Relaxed surfaces of Ba4GeAs4 (P-43n)

Miller indices refer to the conventional cell with roughly a = 13.5 Å. A slab's termination, or an adsorbate's site, needn't be the most stable one. Unless it was free, the lattice is the bulk crystal's, which may come from another functional.

A (100) slab with As6Ba8 beyond the crystal's formula (As94Ba96Ge22, net moment 1.3 μB), relaxed in r2SCAN:
212
Lattice="13.4731 0 0 0 26.9462 0 0 0 33.2986" pbc="T T F"
Ba 1.338 1.806 8.046
Ba 4.735 4.844 8.009
As 1.497 5.051 8.035
As 11.945 8.382 8.026
Ba 8.711 8.583 7.993
Ba 12.052 11.581 8.05
As 12.071 21.725 8.045
Ba 8.778 22.137 8.006
Ba 12.092 25.129 8.044
Ba 1.263 14.926 8.083
Ba 5.065 18.263 8.095
Ba 8.119 1.908 8.205
Ba 5.352 11.539 8.213
Ba 8.118 15.305 8.199
Ba 5.384 25.067 8.221
As 4.757 1.388 8.429
As 8.702 12.075 8.432
As 4.679 14.96 8.394
As 8.713 25.505 8.43
As 11.468 1.512 8.524
Ba 11.732 5.142 8.464
As 8.144 5.278 8.462
As 5.293 8.197 8.462
Ba 1.706 8.276 8.465
As 11.477 15.04 8.508
As 8.161 18.756 8.499
As 5.205 21.58 8.461
As 1.977 25.431 8.544
As 1.996 11.915 8.561
Ba 11.405 18.624 8.576
Ba 1.754 22.196 8.626
Ge 3.364 0.013 9.948
Ge 6.721 6.736 9.88
Ge 10.114 13.473 9.941
Ge 6.731 20.267 9.919
Ge 10.111 26.94 9.933
Ge 3.383 13.484 9.958
Ba 1.948 4.928 11.236
Ba 11.498 8.521 11.229
Ba 11.529 22.051 11.218
As 5.298 5.315 11.334
As 8.144 8.166 11.33
As 1.981 15.053 11.296
As 5.308 18.771 11.329
As 8.165 21.65 11.322
As 2.012 1.519 11.378
As 11.46 11.968 11.365
Ba 2.009 18.429 11.45
As 11.459 25.42 11.366
As 8.734 1.411 11.46
As 4.735 12.091 11.467
As 8.737 14.913 11.452
As 4.723 25.506 11.465
Ba 5.433 1.956 11.683
Ba 8.047 11.51 11.683
Ba 5.451 15.401 11.704
Ba 8.036 25.048 11.692
Ba 12.154 1.816 11.814
Ba 8.689 4.819 11.779
Ba 4.76 8.638 11.781
Ba 1.292 11.65 11.835
Ba 12.148 15.257 11.842
As 12.113 18.662 11.838
Ba 4.779 22.171 11.837
As 12.046 5.207 11.904
As 1.407 8.278 11.895
Ba 8.666 18.279 11.852
As 1.443 21.73 11.903
Ba 1.295 25.223 11.875
Ge 13.466 6.742 13.247
Ge 13.446 20.234 13.254
As 1.524 5.335 14.645
As 11.943 8.153 14.647
As 1.529 18.799 14.634
As 11.933 21.599 14.643
Ba 1.925 1.952 14.731
Ba 4.97 5.427 14.705
Ba 8.499 8.035 14.7
Ba 11.54 11.522 14.727
Ba 1.933 15.369 14.733
Ba 4.99 18.916 14.75
Ba 8.498 21.542 14.713
Ba 11.536 25.041 14.715
Ba 8.667 1.336 14.873
Ba 4.81 12.135 14.89
Ba 8.671 14.761 14.875
Ba 4.803 25.659 14.881
As 5.318 2.016 15.119
As 8.15 11.463 15.116
As 5.317 15.49 15.117
As 8.152 24.928 15.114
As 12.044 1.425 15.214
As 8.274 4.725 15.228
As 5.195 8.755 15.228
As 1.43 12.048 15.213
As 12.043 14.912 15.225
As 8.274 18.2 15.23
As 5.198 22.216 15.238
As 1.433 25.503 15.233
Ba 11.706 4.82 15.325
Ba 1.763 8.644 15.33
Ba 11.707 18.263 15.322
Ba 1.771 22.154 15.335
Ge 0 0.001 16.649
Ge 6.737 3.379 16.649
Ge 6.737 10.089 16.649
Ge 0 13.467 16.649
Ge 6.737 16.829 16.649
Ge 6.737 23.587 16.649
Ba 1.767 4.82 17.974
Ba 11.71 8.644 17.969
Ba 1.766 18.263 17.976
Ba 11.702 22.154 17.963
As 1.429 1.425 18.084
As 5.199 4.725 18.071
As 8.278 8.755 18.071
As 12.043 12.048 18.086
As 1.43 14.912 18.074
As 5.199 18.2 18.069
As 8.276 22.216 18.06
As 12.04 25.503 18.065
As 8.155 2.016 18.179
As 5.323 11.463 18.182
As 8.156 15.49 18.182
As 5.321 24.928 18.184
Ba 4.806 1.336 18.425
Ba 8.663 12.135 18.409
Ba 4.802 14.761 18.423
Ba 8.67 25.659 18.418
Ba 8.483 18.916 18.549
Ba 11.548 1.952 18.568
Ba 8.503 5.427 18.593
Ba 4.974 8.035 18.599
Ba 1.933 11.522 18.571
Ba 11.54 15.369 18.566
Ba 4.975 21.542 18.586
Ba 1.937 25.041 18.584
As 11.949 5.335 18.654
As 1.53 8.153 18.652
As 11.944 18.799 18.665
As 1.54 21.599 18.656
Ge 0.027 20.234 20.045
Ge 0.007 6.742 20.051
As 1.427 5.207 21.395
As 12.066 8.278 21.404
Ba 4.807 18.279 21.446
As 12.03 21.73 21.396
Ba 12.178 25.223 21.423
Ba 1.319 1.816 21.485
Ba 4.784 4.819 21.52
Ba 8.713 8.638 21.518
Ba 12.181 11.65 21.464
Ba 1.326 15.257 21.457
As 1.36 18.662 21.461
Ba 8.694 22.171 21.462
Ba 8.04 1.956 21.616
Ba 5.426 11.51 21.616
Ba 8.022 15.401 21.595
Ba 5.437 25.048 21.607
As 4.739 1.411 21.838
As 8.738 12.091 21.831
As 4.736 14.913 21.847
Ba 11.464 18.429 21.849
As 8.75 25.506 21.833
As 11.461 1.519 21.92
As 2.013 11.968 21.934
As 2.014 25.42 21.933
As 8.175 5.315 21.965
As 5.329 8.166 21.969
As 11.492 15.053 22.002
As 8.165 18.771 21.97
As 5.308 21.65 21.977
Ba 11.526 4.928 22.063
Ba 1.976 8.521 22.07
Ba 1.944 22.051 22.081
Ge 10.09 13.484 23.34
Ge 10.109 0.013 23.35
Ge 6.752 6.736 23.419
Ge 3.359 13.473 23.358
Ge 6.742 20.267 23.38
Ge 3.362 26.94 23.365
As 11.477 11.915 24.738
Ba 2.068 18.624 24.722
Ba 11.719 22.196 24.672
As 2.005 1.512 24.775
Ba 1.741 5.142 24.835
As 5.329 5.278 24.836
As 8.18 8.197 24.837
Ba 11.767 8.276 24.834
As 1.996 15.04 24.79
As 5.312 18.756 24.799
As 8.268 21.58 24.838
As 11.496 25.431 24.755
As 8.716 1.388 24.87
As 4.772 12.075 24.867
As 8.794 14.96 24.905
As 4.76 25.505 24.869
Ba 5.354 1.908 25.093
Ba 8.121 11.539 25.086
Ba 5.355 15.305 25.1
Ba 8.089 25.067 25.078
Ba 1.421 11.581 25.249
Ba 12.21 14.926 25.216
Ba 8.409 18.263 25.204
Ba 12.135 1.806 25.252
Ba 8.738 4.844 25.289
As 11.976 5.051 25.264
As 1.528 8.382 25.273
Ba 4.762 8.583 25.306
As 1.402 21.725 25.253
Ba 4.695 22.137 25.293
Ba 1.381 25.129 25.254

A (100) slab with As4Ba4 beyond the crystal's formula (As48Ba48Ge11, net moment 2.1 μB), relaxed in r2SCAN:
107
Lattice="13.4731 0 0 0 13.4731 0 0 0 33.2986" pbc="T T F"
As 8.227 1.653 8.035
Ba 11.494 1.88 8.01
Ba 1.979 11.593 8.01
As 5.246 11.82 8.035
Ba 8.088 4.937 8.055
Ba 5.385 8.536 8.055
Ba 1.383 4.83 8.211
Ba 12.09 8.643 8.211
As 11.49 5.328 8.427
As 1.984 8.145 8.427
As 1.422 1.451 8.464
Ba 4.98 1.604 8.499
As 4.733 5.208 8.537
As 8.74 8.265 8.537
Ba 8.493 11.87 8.499
As 12.051 12.022 8.464
Ge 0 0 9.891
Ge 3.372 6.742 9.948
Ge 10.101 6.731 9.948
Ba 8.694 1.802 11.248
Ba 4.779 11.671 11.248
As 12.046 1.428 11.331
As 1.427 12.045 11.331
As 8.748 5.212 11.365
As 4.725 8.261 11.365
As 2.001 5.317 11.466
As 11.472 8.156 11.466
Ba 12.171 4.797 11.691
Ba 1.302 8.676 11.691
Ba 1.959 1.923 11.796
Ba 5.428 4.942 11.834
Ba 8.045 8.531 11.834
Ba 11.514 11.551 11.796
As 5.318 1.536 11.904
As 8.155 11.938 11.904
Ge 6.737 0 13.253
As 8.264 1.407 14.645
As 5.209 12.066 14.645
Ba 11.708 1.307 14.709
Ba 8.665 4.804 14.725
Ba 4.808 8.669 14.725
Ba 1.765 12.166 14.709
Ba 1.932 5.422 14.878
Ba 11.541 8.051 14.878
As 12.056 4.721 15.118
As 1.417 8.752 15.118
As 1.537 2.013 15.23
As 5.306 5.306 15.22
As 8.167 8.167 15.22
As 11.936 11.46 15.23
Ba 4.97 1.925 15.328
Ba 8.503 11.548 15.328
Ge 0 3.364 16.649
Ge 6.737 6.737 16.649
Ge 0 10.109 16.649
Ba 8.503 1.925 17.971
Ba 4.97 11.548 17.971
As 11.936 2.013 18.069
As 8.167 5.306 18.079
As 5.306 8.167 18.079
As 1.537 11.46 18.069
As 1.417 4.721 18.181
As 12.056 8.752 18.181
Ba 11.541 5.422 18.421
Ba 1.932 8.051 18.421
Ba 1.765 1.307 18.59
Ba 4.808 4.804 18.573
Ba 8.665 8.669 18.573
Ba 11.708 12.166 18.59
As 5.209 1.407 18.653
As 8.264 12.066 18.653
Ge 6.737 0 20.046
As 8.155 1.536 21.395
As 5.318 11.938 21.395
Ba 11.514 1.923 21.502
Ba 8.045 4.942 21.464
Ba 5.428 8.531 21.464
Ba 1.959 11.551 21.502
Ba 1.302 4.797 21.608
Ba 12.171 8.676 21.608
As 11.472 5.317 21.833
As 2.001 8.156 21.833
As 4.725 5.212 21.934
As 8.748 8.261 21.934
As 1.427 1.428 21.968
As 12.046 12.045 21.968
Ba 4.779 1.802 22.05
Ba 8.694 11.671 22.05
Ge 0 0 23.408
Ge 3.372 6.731 23.351
Ge 10.101 6.742 23.351
As 12.051 1.451 24.834
Ba 8.493 1.604 24.8
As 8.74 5.208 24.762
As 4.733 8.265 24.762
Ba 4.98 11.87 24.8
As 1.422 12.022 24.834
As 1.984 5.328 24.871
As 11.49 8.145 24.871
Ba 12.09 4.83 25.087
Ba 1.383 8.643 25.087
Ba 5.385 4.937 25.244
Ba 8.088 8.536 25.244
As 5.246 1.653 25.264
Ba 1.979 1.88 25.289
Ba 11.494 11.593 25.289
As 8.227 11.82 25.264

A (100) slab with As2Ge2 beyond the crystal's formula (As66Ba64Ge18), relaxed in r2SCAN:
148
Lattice="19.0538 0 0 0 19.0538 0 0 0 31.9841" pbc="T T F"
As 3.122 15.727 8.867
Ge 14.323 4.753 9.113
Ge 4.776 13.89 9.099
As 16.3 4.669 10.564
As 12.337 4.857 10.553
As 6.803 14.247 10.598
Ba 9.655 2.703 10.694
Ba 18.978 6.812 10.708
Ba 9.899 7.298 10.737
Ba 9.208 11.758 10.722
Ba 0.021 12.148 10.682
As 2.72 14.261 10.732
Ba 9.448 16.385 10.683
Ba 0.401 16.866 10.685
Ba 18.752 2.227 10.753
Ba 5.13 2.472 10.903
Ba 4.432 7.022 10.904
Ba 14.65 12.012 10.911
Ba 13.965 16.577 10.91
As 2.333 4.397 11.145
As 7.241 5.144 11.127
As 11.864 13.9 11.12
As 16.77 14.682 11.115
As 7.544 0.103 11.16
As 2.481 0.383 11.241
As 7.135 9.161 11.214
As 2.035 9.454 11.18
As 17.024 9.542 11.2
As 11.998 9.865 11.232
As 16.641 18.719 11.229
As 11.6 19.024 11.192
Ba 4.949 16.893 11.27
Ba 14.223 2.102 11.426
Ba 14.406 7.411 11.423
Ba 4.742 11.539 11.365
Ge 9.558 0.016 12.602
Ge 7.212 7.125 12.631
Ge 0.016 9.502 12.619
Ge 11.889 11.918 12.635
Ge 16.751 16.668 12.623
Ge 2.367 2.411 12.656
Ba 7.387 14.402 13.887
As 9.595 2.038 14.032
Ba 11.693 4.647 13.962
Ba 16.93 4.872 13.978
As 19.023 7.486 14.044
As 0.045 11.554 14.013
As 9.849 12.045 14.044
Ba 2.133 14.171 13.989
As 18.777 16.541 14.046
As 9.506 17.027 14.01
As 0.324 2.534 14.078
As 9.249 7.007 14.054
As 5.219 7.197 14.145
As 4.36 2.362 14.166
As 13.878 11.871 14.159
As 14.75 16.717 14.15
Ba 7.082 4.31 14.387
Ba 2.489 5.218 14.403
Ba 16.601 13.856 14.386
Ba 12.013 14.744 14.379
Ba 6.81 0.004 14.508
Ba 2.207 18.743 14.541
Ba 16.912 0.306 14.584
Ba 11.716 9.224 14.569
Ba 2.735 9.507 14.551
Ba 16.353 9.545 14.567
Ba 7.377 9.832 14.559
As 4.859 12.189 14.617
As 4.685 16.373 14.619
Ba 12.27 19.036 14.558
As 14.395 2.664 14.668
As 14.214 6.857 14.654
Ge 14.308 4.756 16.02
Ge 4.786 14.286 15.966
As 2.686 14.19 17.335
As 6.879 14.37 17.316
Ba 9.847 2.16 17.414
As 12.207 4.684 17.364
As 16.391 4.857 17.372
Ba 9.53 6.805 17.439
Ba 0.316 11.682 17.423
Ba 9.564 12.253 17.417
Ba 0 16.335 17.432
Ba 9.233 16.878 17.396
Ba 0.026 2.73 17.475
Ba 18.758 7.33 17.461
Ba 4.329 2.459 17.594
Ba 5.237 7.053 17.59
Ba 13.873 12 17.606
Ba 14.76 16.588 17.601
As 7.217 4.329 17.837
As 2.382 5.188 17.825
As 16.734 13.847 17.839
As 11.889 14.719 17.823
As 7.022 0.296 17.918
As 2.549 9.221 17.924
As 7.505 9.573 17.947
As 12.061 18.746 17.932
As 17.045 0.038 17.977
Ba 14.188 7.407 18.002
As 11.572 9.499 17.972
As 16.556 9.817 17.95
Ba 4.888 11.669 18.02
Ba 4.663 16.905 18.013
As 2.056 19.001 17.95
Ba 14.42 2.153 18.095
Ge 7.145 2.332 19.345
Ge 2.43 7.177 19.341
Ge 11.931 16.708 19.341
Ge 9.522 9.53 19.367
Ge 16.681 11.847 19.373
Ge 0.036 19.041 19.385
Ba 11.559 4.797 20.618
Ba 7.428 14.191 20.555
Ba 2.12 14.374 20.569
Ba 16.911 4.59 20.719
As 9.879 16.599 20.743
As 0.124 1.999 20.827
As 9.18 2.407 20.762
As 0.402 7.061 20.756
As 4.42 7.212 20.847
As 9.475 7.508 20.805
As 9.562 11.575 20.785
As 18.733 11.956 20.768
As 19.043 16.998 20.796
As 5.166 2.303 20.855
As 14.697 11.829 20.878
As 13.914 16.734 20.859
Ba 2.493 4.409 21.085
Ba 7.044 5.108 21.08
Ba 12.027 13.952 21.075
Ba 16.593 14.638 21.076
Ba 2.245 9.845 21.246
Ba 7.317 18.698 21.237
Ba 16.402 0.095 21.302
Ba 11.774 0.333 21.255
As 14.278 6.821 21.256
Ba 16.882 9.14 21.311
Ba 12.166 9.522 21.306
Ba 6.834 9.619 21.284
Ba 2.725 18.942 21.287
As 14.264 2.738 21.385
As 4.691 12.296 21.428
As 4.878 16.259 21.427
Ge 13.905 4.762 22.889
Ge 4.777 14.278 22.873
As 15.741 6.415 23.123

A (100) slab with As2Ge2 beyond the crystal's formula (As66Ba64Ge18, net moment 1.9 μB), relaxed in r2SCAN:
148
Lattice="19.0538 0 0 0 19.0538 0 0 0 31.9841" pbc="T T F"
As 3.152 15.737 8.86
Ge 14.325 4.756 9.107
Ge 4.842 13.888 9.089
As 16.3 4.672 10.574
As 12.34 4.858 10.562
As 2.704 14.244 10.644
As 6.811 14.261 10.606
Ba 9.664 2.711 10.692
Ba 18.971 6.808 10.704
Ba 9.905 7.293 10.733
Ba 9.217 11.753 10.723
Ba 19.045 12.132 10.697
Ba 9.465 16.39 10.686
Ba 0.383 16.882 10.697
Ba 18.748 2.235 10.751
Ba 5.134 2.482 10.905
Ba 4.43 7.017 10.906
Ba 14.643 12.01 10.91
Ba 13.968 16.579 10.909
As 2.333 4.397 11.143
As 7.242 5.147 11.127
As 11.863 13.902 11.122
As 16.77 14.681 11.116
As 7.546 0.108 11.161
As 2.486 0.377 11.24
As 7.137 9.163 11.21
As 2.035 9.463 11.182
As 17.02 9.541 11.205
As 11.998 9.866 11.234
As 16.639 18.72 11.233
As 11.602 19.025 11.195
Ba 4.984 16.924 11.281
Ba 14.223 2.115 11.432
Ba 14.404 7.402 11.432
Ba 4.752 11.518 11.357
Ge 9.559 0.022 12.603
Ge 7.214 7.127 12.628
Ge 0.015 9.495 12.623
Ge 11.889 11.919 12.638
Ge 16.747 16.667 12.627
Ge 2.368 2.408 12.651
Ba 7.396 14.402 13.889
As 9.597 2.041 14.033
Ba 11.697 4.651 13.965
Ba 16.926 4.871 13.98
As 19.023 7.484 14.045
As 0.044 11.554 14.014
As 9.849 12.045 14.046
Ba 2.128 14.169 13.984
As 18.78 16.54 14.044
As 9.504 17.031 14.01
As 0.324 2.532 14.074
As 9.249 7.01 14.055
As 5.219 7.2 14.143
As 4.36 2.361 14.166
As 13.877 11.873 14.161
As 14.751 16.715 14.154
Ba 7.082 4.314 14.386
Ba 2.49 5.216 14.4
Ba 16.598 13.855 14.387
Ba 12.013 14.746 14.38
Ba 6.816 0.013 14.519
Ba 2.209 18.744 14.542
Ba 16.913 0.307 14.583
Ba 11.713 9.225 14.568
Ba 2.736 9.508 14.552
Ba 16.35 9.548 14.569
Ba 7.377 9.832 14.558
As 4.854 12.192 14.6
As 4.679 16.37 14.597
Ba 12.271 19.037 14.559
As 14.397 2.666 14.68
As 14.216 6.862 14.674
Ge 14.308 4.757 16.033
Ge 4.785 14.287 15.953
As 2.68 14.191 17.315
As 6.876 14.371 17.304
Ba 9.846 2.161 17.416
As 12.21 4.688 17.382
As 16.387 4.864 17.394
Ba 9.529 6.804 17.437
Ba 0.315 11.68 17.424
Ba 9.563 12.257 17.416
Ba 19.052 16.336 17.43
Ba 9.233 16.88 17.398
Ba 0.035 2.724 17.465
Ba 18.759 7.329 17.458
Ba 4.332 2.46 17.596
Ba 5.233 7.052 17.591
Ba 13.868 12.004 17.604
Ba 14.76 16.588 17.602
As 7.219 4.329 17.84
As 2.38 5.187 17.825
As 16.731 13.846 17.836
As 11.889 14.72 17.821
As 7.023 0.295 17.92
As 2.546 9.22 17.924
As 7.499 9.573 17.944
As 12.059 18.746 17.932
As 17.046 0.041 17.976
Ba 14.184 7.412 18.007
As 11.57 9.501 17.972
As 16.553 9.815 17.952
Ba 4.884 11.673 18.018
Ba 4.663 16.902 18.011
As 2.057 19 17.95
Ba 14.417 2.144 18.093
Ge 2.425 7.176 19.344
Ge 11.93 16.709 19.339
Ge 7.145 2.33 19.35
Ge 9.512 9.53 19.362
Ge 16.677 11.851 19.368
Ge 0.039 19.04 19.384
Ba 7.415 14.195 20.549
Ba 11.534 4.787 20.626
Ba 2.128 14.375 20.561
Ba 16.94 4.555 20.708
As 9.877 16.599 20.741
As 0.125 1.998 20.828
As 9.179 2.405 20.768
As 0.394 7.057 20.756
As 4.416 7.212 20.847
As 9.481 7.508 20.803
As 9.556 11.579 20.78
As 18.731 11.958 20.764
As 19.04 16.997 20.793
As 5.166 2.303 20.856
As 14.693 11.829 20.875
As 13.914 16.735 20.858
Ba 2.501 4.406 21.083
Ba 7.036 5.11 21.08
Ba 12.023 13.96 21.075
Ba 16.592 14.635 21.077
Ba 2.25 9.849 21.247
Ba 7.308 18.692 21.241
Ba 16.405 0.078 21.298
Ba 11.767 0.325 21.255
As 14.259 6.839 21.346
Ba 16.896 9.159 21.298
Ba 6.827 9.626 21.287
Ba 12.147 9.553 21.291
Ba 2.729 18.933 21.29
As 14.275 2.731 21.377
As 4.686 12.297 21.418
As 4.872 16.257 21.419
Ge 13.901 4.698 22.897
Ge 4.776 14.276 22.879
As 15.751 6.387 23.13

A (100) slab with As2Ba4Ge2 beyond the crystal's formula (As46Ba48Ge13, net moment 2 μB), relaxed in r2SCAN:
107
Lattice="13.4731 0 0 0 13.4731 0 0 0 36.0096" pbc="T T F"
Ge 6.802 13.42 7.739
As 8.076 1.55 9.287
Ba 11.497 1.744 9.325
Ba 8.351 4.844 9.323
Ba 1.986 11.616 9.33
As 5.374 11.944 9.341
Ba 12.102 8.624 9.543
Ba 5.387 8.72 9.477
Ba 1.213 4.888 9.663
As 2.025 8.131 9.709
As 1.408 1.49 9.804
As 11.487 5.277 9.788
As 8.674 8.174 9.843
As 12.102 11.98 9.826
Ba 4.864 1.512 10.004
Ba 8.65 11.733 9.967
Ge 0.029 -0.001 11.246
Ge 3.51 6.67 11.173
Ge 10.068 6.729 11.3
Ba 8.66 1.773 12.574
As 8.67 5.17 12.639
Ba 4.806 11.688 12.639
As 12.015 1.399 12.666
As 4.715 8.306 12.721
As 1.477 12.052 12.661
As 2.027 5.297 12.783
As 11.449 8.132 12.794
Ba 1.371 8.62 12.95
Ba 12.135 4.769 13.063
Ba 1.917 1.932 13.195
Ba 8.023 8.528 13.202
Ba 11.568 11.534 13.175
As 5.303 1.575 13.296
Ba 5.365 5.022 13.299
As 8.173 11.939 13.293
Ge 6.744 0.018 14.634
As 8.265 1.424 16.002
As 5.203 12.085 16.004
Ba 11.692 1.303 16.065
Ba 8.655 4.801 16.075
Ba 4.788 8.689 16.079
Ba 1.757 12.157 16.056
Ba 1.897 5.426 16.237
Ba 11.539 8.053 16.228
As 12.033 4.72 16.478
As 1.396 8.753 16.455
As 1.523 2.011 16.594
As 5.285 5.311 16.58
As 8.151 8.165 16.574
As 11.925 11.465 16.585
Ba 4.954 1.925 16.704
Ba 8.504 11.547 16.693
Ge 13.46 3.361 18.012
Ge 6.725 6.737 18.005
Ge 13.46 10.112 17.997
Ba 8.504 1.926 19.316
Ba 4.954 11.548 19.306
As 11.925 2.008 19.425
As 8.151 5.308 19.436
As 5.285 8.162 19.43
As 1.523 11.462 19.415
As 12.033 8.753 19.531
As 1.396 4.72 19.555
Ba 11.539 5.42 19.782
Ba 1.897 8.047 19.773
Ba 4.788 4.784 19.93
Ba 8.655 8.672 19.935
Ba 11.692 12.17 19.944
Ba 1.757 1.316 19.954
As 5.203 1.388 20.005
As 8.265 12.049 20.008
Ge 6.744 13.455 21.375
As 8.173 1.535 22.717
Ba 5.365 8.451 22.71
As 5.303 11.898 22.714
Ba 11.568 1.939 22.835
Ba 8.023 4.945 22.808
Ba 1.917 11.541 22.815
Ba 12.135 8.704 22.946
Ba 1.371 4.853 23.059
As 11.449 5.341 23.215
As 2.027 8.177 23.227
As 1.477 1.421 23.349
As 4.715 5.167 23.288
As 12.015 12.074 23.344
Ba 4.806 1.785 23.371
As 8.67 8.303 23.371
Ba 8.66 11.7 23.436
Ge 10.068 6.745 24.709
Ge 0.029 0.001 24.764
Ge 3.51 6.803 24.837
Ba 8.65 1.74 26.042
Ba 4.864 11.961 26.006
As 12.102 1.493 26.183
As 8.674 5.299 26.166
As 11.487 8.196 26.221
As 1.408 11.983 26.205
As 2.025 5.342 26.301
Ba 1.213 8.585 26.347
Ba 5.387 4.753 26.532
Ba 12.102 4.849 26.466
As 5.374 1.529 26.669
Ba 1.986 1.857 26.679
Ba 8.351 8.629 26.687
Ba 11.497 11.729 26.685
As 8.076 11.923 26.723
Ge 6.802 0.053 28.271

A (100) slab with Ba4Ge beyond the crystal's formula (As92Ba96Ge24), relaxed in r2SCAN:
212
Lattice="19.0538 0 0 0 19.0538 0 0 0 36.0096" pbc="T T F"
Ge 4.789 14.294 7.773
As 6.822 14.187 9.329
Ba 9.368 16.358 9.346
Ba 9.562 2.756 9.365
As 12.082 4.841 9.409
Ba 9.794 7.255 9.392
Ba 9.152 11.755 9.388
Ba 0.28 12.368 9.402
As 2.735 14.411 9.351
Ba 0.38 16.808 9.394
Ba 18.842 2.068 9.458
Ba 4.459 7.113 9.534
Ba 14.502 12.231 9.498
Ba 5.141 2.471 9.57
Ba 0.224 6.802 9.564
Ba 13.9 16.666 9.565
As 16.713 14.702 9.719
As 7.482 0.061 9.846
As 2.341 4.37 9.785
As 7.147 5.157 9.809
As 1.988 9.492 9.787
As 12.035 9.862 9.84
As 11.831 13.914 9.772
As 16.579 18.746 9.844
As 11.547 19.031 9.827
As 2.475 0.355 9.911
Ba 13.95 2.261 9.878
Ba 14.047 7.137 9.944
As 7.06 9.199 9.909
Ba 4.679 11.742 9.97
Ba 4.891 16.848 9.969
Ge 18.865 9.577 11.124
Ge 16.696 16.681 11.248
Ge 9.515 0.013 11.252
Ge 2.387 2.41 11.331
Ge 7.15 7.152 11.322
Ge 11.872 11.894 11.28
Ba 11.563 4.646 12.601
As 19.042 11.577 12.645
Ba 2.16 14.207 12.625
Ba 7.375 14.4 12.588
As 9.534 2.01 12.717
As 0.303 2.532 12.687
Ba 16.961 4.909 12.713
As 9.171 7.038 12.744
As 19.005 7.518 12.687
As 13.919 11.854 12.733
As 9.864 12.031 12.704
As 18.729 16.556 12.676
As 9.509 17.021 12.67
As 4.336 2.357 12.84
As 5.156 7.206 12.814
As 14.712 16.718 12.788
Ba 16.602 13.868 13.019
Ba 11.99 14.744 13.029
Ba 7.051 4.321 13.052
Ba 2.493 5.235 13.087
Ba 2.633 9.547 13.09
Ba 12.242 0.005 13.183
Ba 16.846 0.328 13.176
As 14.399 2.707 13.172
As 14.214 6.871 13.217
Ba 11.692 9.196 13.197
Ba 7.313 9.866 13.211
Ba 2.181 18.722 13.213
Ba 6.795 19.046 13.185
Ba 16.356 9.53 13.264
As 4.829 12.196 13.318
As 4.684 16.403 13.322
Ge 14.259 4.769 14.574
Ge 4.767 14.295 14.66
As 12.219 4.677 15.979
As 16.364 4.857 15.953
As 2.687 14.218 16.042
As 6.847 14.378 16.024
Ba 9.842 2.173 16.08
Ba 0.008 2.721 16.086
Ba 9.522 6.804 16.084
Ba 18.745 7.354 16.092
Ba 0.339 11.718 16.055
Ba 9.518 12.265 16.083
Ba 0.002 16.321 16.076
Ba 9.201 16.876 16.058
Ba 4.334 2.47 16.249
Ba 5.203 7.072 16.224
Ba 13.852 12.007 16.222
Ba 14.728 16.582 16.231
As 7.194 4.346 16.48
As 2.339 5.179 16.477
As 16.714 13.867 16.462
As 11.863 14.715 16.48
As 2.019 0.002 16.576
As 17.027 0.001 16.572
As 7.017 0.34 16.591
As 2.506 9.186 16.567
As 7.509 9.538 16.584
As 11.559 9.537 16.571
As 16.546 9.858 16.584
As 12.037 18.72 16.595
Ba 14.409 2.156 16.665
Ba 14.172 7.37 16.685
Ba 4.868 11.666 16.693
Ba 4.651 16.91 16.708
Ge 7.15 2.388 18.011
Ge 2.388 7.15 17.999
Ge 9.535 9.535 18.005
Ge 16.678 11.911 17.998
Ge 11.911 16.678 18.012
Ge 19.049 19.049 18.005
Ba 16.91 4.651 19.302
Ba 11.666 4.868 19.317
Ba 7.37 14.172 19.325
Ba 2.156 14.409 19.345
As 0.002 2.019 19.434
As 9.186 2.506 19.442
As 0.34 7.017 19.418
As 9.538 7.509 19.426
As 9.537 11.559 19.439
As 18.72 12.037 19.415
As 9.858 16.546 19.426
As 0.001 17.027 19.438
As 5.179 2.339 19.533
As 4.346 7.194 19.529
As 14.715 11.863 19.53
As 13.867 16.714 19.548
Ba 2.47 4.334 19.761
Ba 7.072 5.203 19.785
Ba 12.007 13.852 19.788
Ba 16.582 14.728 19.779
Ba 2.721 0.008 19.924
Ba 16.321 0.002 19.933
Ba 6.804 9.522 19.925
Ba 12.265 9.518 19.927
Ba 2.173 9.842 19.929
Ba 7.354 18.745 19.918
Ba 11.718 0.339 19.955
As 14.218 2.687 19.968
As 14.378 6.847 19.985
Ba 16.876 9.201 19.952
As 4.677 12.219 20.031
As 4.857 16.364 20.057
Ge 14.295 4.767 21.35
Ge 4.769 14.259 21.436
As 16.403 4.684 22.688
As 12.196 4.829 22.691
Ba 9.53 16.356 22.746
Ba 18.722 2.181 22.797
Ba 19.046 6.795 22.825
Ba 9.866 7.313 22.798
Ba 9.196 11.692 22.813
Ba 0.005 12.242 22.827
As 6.871 14.214 22.793
As 2.707 14.399 22.838
Ba 0.328 16.846 22.834
Ba 5.235 2.493 22.923
Ba 9.547 2.633 22.92
Ba 4.321 7.051 22.958
Ba 14.744 11.99 22.981
Ba 13.868 16.602 22.991
As 2.357 4.336 23.169
As 7.206 5.156 23.196
As 16.718 14.712 23.222
As 2.532 0.303 23.323
As 7.038 9.171 23.266
As 2.01 9.534 23.293
As 17.021 9.509 23.339
As 12.031 9.864 23.306
As 11.854 13.919 23.277
Ba 4.909 16.961 23.297
As 16.556 18.729 23.334
As 7.518 19.005 23.322
Ba 14.207 2.16 23.385
Ba 14.4 7.375 23.422
Ba 4.646 11.563 23.409
As 11.577 19.042 23.365
Ge 2.41 2.387 24.679
Ge 7.152 7.15 24.688
Ge 11.894 11.872 24.729
Ge 0.013 9.515 24.758
Ge 16.681 16.696 24.762
Ge 9.577 18.865 24.886
Ba 11.742 4.679 26.04
Ba 16.848 4.891 26.041
As 0.355 2.475 26.098
As 9.199 7.06 26.101
Ba 2.261 13.95 26.131
Ba 7.137 14.047 26.065
As 9.492 1.988 26.223
As 4.37 2.341 26.224
As 5.157 7.147 26.2
As 0.061 7.482 26.164
As 19.031 11.547 26.183
As 13.914 11.831 26.237
As 9.862 12.035 26.17
As 18.746 16.579 26.165
As 14.702 16.713 26.29
Ba 6.802 0.224 26.445
Ba 2.471 5.141 26.439
Ba 16.666 13.9 26.445
Ba 7.113 4.459 26.475
Ba 12.231 14.502 26.511
Ba 12.368 0.28 26.608
Ba 16.808 0.38 26.616
Ba 11.755 9.152 26.622
Ba 2.756 9.562 26.644
Ba 7.255 9.794 26.618
As 4.841 12.082 26.601
Ba 2.068 18.842 26.552
As 14.411 2.735 26.659
As 14.187 6.822 26.681
Ba 16.358 9.368 26.663
Ge 14.294 4.789 28.237
